Relaxed surfaces of Y2ErCuO6 (P1)

Miller indices refer to the conventional cell with roughly a = 3.6 Å, b = 5.4 Å, c = 6.8 Å, alpha = 91.2°, beta = 102.3°, gamma = 91.5°. A slab's termination, or an adsorbate's site, needn't be the most stable one. Unless it was free, the lattice is the bulk crystal's, which may come from another functional.

A (1-10) slab (4 Cu, 4 Er, 24 O and 8 Y atoms), relaxed in r2SCAN with the first 18 atoms held:
40
Lattice="6.3718 0 0 -0.9419 6.7228 0 0 0 26.1116" pbc="T T F"
O 0.751 5.691 10.815
O 5.06 1.684 11.172
Er -0.404 3.939 11.359
Cu 3.367 2.357 11.583
Y 2.87 5.676 11.591
Y 0.739 0.768 11.821
O 1.679 3.061 12.008
O 5.005 5.703 12.367
O 2.921 0.859 12.531
O 5.743 3.336 13.581
O 2.666 5.185 13.781
O 0.604 1.178 14.138
Er 1.512 3.433 14.325
Cu 5.282 1.851 14.549
Y 4.786 5.17 14.556
Y 2.654 0.262 14.786
O 3.594 2.555 14.974
O 0.549 5.197 15.332
O 1.968 4.377 7.713
O 5.203 6.227 7.862
O 3.266 2.277 8.303
Er 4.002 4.508 8.469
Cu 1.522 2.869 8.619
Y 0.852 6.045 8.669
Y 5.167 1.253 8.867
O -0.219 3.569 8.991
O 3.051 6.239 9.443
O 1.033 1.346 9.55
O 3.845 3.872 10.652
O 4.817 0.325 15.467
O 1.258 2.834 16.537
O 4.626 4.654 16.71
O 2.52 0.683 17.175
Er 3.463 2.932 17.24
Cu 0.765 1.335 17.506
Y 0.427 4.777 17.473
Y 3.68 6.41 17.705
O 5.395 1.963 17.822
O 2.466 4.636 18.261
O -0.61 6.538 18.397
